Relaxed surfaces of ScZrS2 (P63/mmc)

Miller indices refer to the conventional cell with roughly a = 3.5 Å, c = 13.1 Å. A slab's termination, or an adsorbate's site, needn't be the most stable one. Unless it was free, the lattice is the bulk crystal's, which may come from another functional.

A (10-10) slab (16 S, 8 Sc and 8 Zr atoms), relaxed in r2SCAN+rVV10:
32
Lattice="3.481 0 0 0 13.5212 0 0 0 26.0535" pbc="T T F"
S 0 8.416 7.504
S 0 11.866 7.504
Sc 1.74 6.876 8.505
Zr 1.74 10.141 8.535
Sc 1.74 13.406 8.505
Zr 1.74 3.38 8.684
S 0 1.625 9.482
S 0 5.135 9.482
S 1.74 8.422 10.533
S 1.74 11.86 10.533
Sc 0 0.012 11.525
Zr 0 3.38 11.49
Sc 0 6.749 11.525
Zr 0 10.141 11.518
S 1.74 1.652 12.528
S 1.74 5.109 12.528
S 0 8.412 13.526
S 0 11.869 13.526
Zr 1.74 3.38 14.535
Sc 1.74 6.772 14.528
Sc 1.74 13.51 14.528
Zr 1.74 10.141 14.563
S 0 1.661 15.521
S 0 5.099 15.521
S 1.74 8.386 16.572
S 1.74 11.896 16.572
Zr 0 10.141 17.369
Sc 0 0.115 17.549
Zr 0 3.38 17.518
Sc 0 6.645 17.549
S 1.74 1.655 18.549
S 1.74 5.106 18.549

A (20-21) slab (56 S, 28 Sc and 28 Zr atoms), relaxed in r2SCAN+rVV10:
112
Lattice="3.481 0 0 0 54.4197 0 0 0 25.6175" pbc="T T F"
S 0 8.159 7.506
S 1.74 35.388 7.533
Sc 1.74 54.141 7.589
S 0 11.589 7.895
S 1.74 38.795 7.921
Zr 1.74 3.029 8.101
Zr 0 30.29 8.175
Sc 1.74 6.51 8.32
Sc 0 33.742 8.353
S 1.74 28.489 8.633
Zr 1.74 9.757 8.721
S 0 1.232 8.787
Zr 0 36.977 8.76
S 0 21.538 9.002
S 1.74 48.783 8.987
S 0 4.674 9.108
Sc 1.74 13.007 9.059
S 1.74 31.93 9.129
Sc 0 40.23 9.062
S 0 24.95 9.327
S 1.74 52.245 9.277
Zr 1.74 16.42 9.638
Zr 0 43.579 9.629
Sc 0 47.131 9.842
Sc 1.74 19.906 9.854
Zr 1.74 23.166 10.176
Zr 0 50.382 10.173
S 0 14.61 10.255
Sc 1.74 26.509 10.343
S 1.74 41.802 10.293
S 1.74 7.822 10.51
Sc 0 53.756 10.52
S 0 18.07 10.633
S 0 35.055 10.554
S 1.74 45.279 10.558
Zr 0 2.713 10.924
S 1.74 11.241 10.901
Zr 1.74 29.92 10.861
S 0 38.462 10.932
Sc 0 6.049 11.315
Sc 1.74 33.264 11.339
S 1.74 0.862 11.732
Zr 0 9.419 11.686
S 0 28.03 11.652
Zr 1.74 36.653 11.742
S 1.74 21.239 12.003
S 0 48.45 11.973
S 1.74 4.308 12.134
Sc 0 12.776 12.105
S 0 31.508 12.114
Sc 1.74 39.996 12.107
S 1.74 24.706 12.301
S 0 51.898 12.32
Zr 1.74 43.316 12.449
Zr 0 16.111 12.46
Sc 0 19.49 12.826
Sc 1.74 46.698 12.792
Zr 0 22.872 13.169
Zr 1.74 50.077 13.158
S 1.74 14.289 13.298
S 0 41.482 13.317
S 0 7.46 13.484
Sc 0 26.191 13.51
S 1.74 34.68 13.504
Sc 1.74 53.412 13.512
S 1.74 17.738 13.644
S 0 44.949 13.614
Zr 1.74 2.349 13.931
S 0 10.905 13.886
Zr 0 29.535 13.875
S 1.74 38.157 13.966
Sc 1.74 5.719 14.303
Sc 0 32.924 14.278
S 0 0.527 14.716
Zr 1.74 9.055 14.694
S 1.74 27.725 14.686
Zr 0 36.268 14.757
S 1.74 48.118 14.985
S 0 3.946 15.108
Sc 1.74 12.432 15.098
S 0 20.908 15.059
S 1.74 31.132 15.063
S 0 24.386 15.325
Sc 0 39.678 15.275
Zr 1.74 15.805 15.445
Zr 0 43.021 15.441
S 1.74 51.578 15.362
Sc 1.74 19.056 15.775
Sc 0 46.282 15.764
Zr 1.74 22.609 15.989
Zr 0 49.768 15.979
S 0 13.943 16.341
S 1.74 41.238 16.29
S 1.74 7.094 16.509
S 0 34.258 16.489
S 0 17.405 16.63
Sc 1.74 25.957 16.555
S 1.74 44.65 16.616
Sc 0 53.181 16.559
S 1.74 10.536 16.83
Zr 0 2.011 16.896
Zr 1.74 29.21 16.858
S 0 37.698 16.984
Sc 0 5.258 17.298
Sc 1.74 32.446 17.264
Zr 1.74 35.898 17.443
Zr 0 8.739 17.516
S 1.74 0.179 17.723
S 0 27.393 17.696
Sc 0 12.046 18.028
S 1.74 3.609 18.112
S 0 30.799 18.084

A (10-11) slab (32 S, 16 Sc and 16 Zr atoms), relaxed in r2SCAN+rVV10:
64
Lattice="3.481 0 0 0 27.7063 0 0 0 26.7694" pbc="T T F"
Sc 0 0.029 7.581
S 1.74 8.416 8.331
Zr 0 3.267 8.416
S 0 22.3 8.358
Zr 1.74 17.159 8.49
S 0 15.321 8.761
S 1.74 1.407 8.915
Sc 0 6.693 8.97
Sc 1.74 20.564 9.009
S 1.74 11.766 9.057
S 0 25.68 9.059
S 1.74 4.791 9.591
S 0 18.688 9.608
Zr 0 9.892 9.698
Zr 1.74 23.739 9.743
Sc 0 13.182 10.246
Sc 1.74 27.048 10.447
Zr 0 16.51 11.129
Zr 1.74 2.661 11.197
S 0 7.784 11.283
S 1.74 21.648 11.329
S 1.74 14.546 11.726
S 0 0.74 11.81
Sc 1.74 5.936 11.911
Sc 0 19.788 11.941
S 0 11.16 12.009
S 1.74 25.001 12.052
S 1.74 17.956 12.538
S 0 4.116 12.562
Zr 1.74 9.255 12.614
Zr 0 23.121 12.672
Sc 1.74 12.528 13.395
Sc 0 26.407 13.374
Zr 1.74 15.815 14.097
Zr 0 1.974 14.156
S 1.74 7.113 14.207
S 0 20.98 14.232
S 0 13.934 14.717
S 1.74 0.069 14.76
Sc 1.74 19.147 14.828
Sc 0 5.293 14.859
S 1.74 10.49 14.96
S 0 24.389 15.043
S 0 17.287 15.44
S 1.74 3.445 15.487
Zr 0 8.568 15.572
Zr 1.74 22.425 15.64
Sc 0 11.887 16.322
Sc 1.74 25.754 16.523
Zr 0 15.197 17.026
Zr 1.74 1.337 17.072
S 0 6.439 17.179
S 1.74 20.248 17.162
S 1.74 13.255 17.71
S 0 27.169 17.713
Sc 1.74 4.536 17.799
Sc 0 18.371 17.76
S 0 9.822 17.854
S 1.74 23.614 18.008
Zr 0 21.776 18.279
S 0 2.813 18.439
Zr 1.74 7.962 18.353
S 1.74 16.636 18.411
Sc 1.74 11.2 19.188

A (10-12) slab (16 S, 8 Sc and 8 Zr atoms), relaxed in r2SCAN+rVV10:
32
Lattice="3.481 0 0 0 14.8045 0 0 0 26.448" pbc="T T F"
S 0 9.945 7.527
Zr 1.74 8.065 7.921
S 1.74 5.632 8.804
Sc 1.74 11.032 9.04
Sc 0 3.698 9.211
S 1.74 1.871 9.324
S 1.74 8.794 10.321
Zr 0 6.782 10.471
Zr 1.74 14.227 10.51
S 0 12.264 10.604
S 0 4.403 11.631
Sc 1.74 2.474 11.864
Sc 0 9.922 11.851
S 0 0.551 12.084
S 0 7.554 13.016
Zr 0 12.983 13.175
Zr 1.74 5.577 13.273
S 1.74 11.005 13.432
S 1.74 3.204 14.364
Sc 0 1.281 14.584
Sc 1.74 8.638 14.597
S 1.74 14.157 14.817
S 1.74 6.296 15.844
Zr 0 4.333 15.938
Zr 1.74 11.778 15.977
S 0 9.766 16.127
S 0 1.884 17.124
Sc 1.74 0.057 17.237
Sc 0 7.528 17.408
S 0 12.928 17.644
Zr 0 10.494 18.527
S 1.74 8.615 18.921
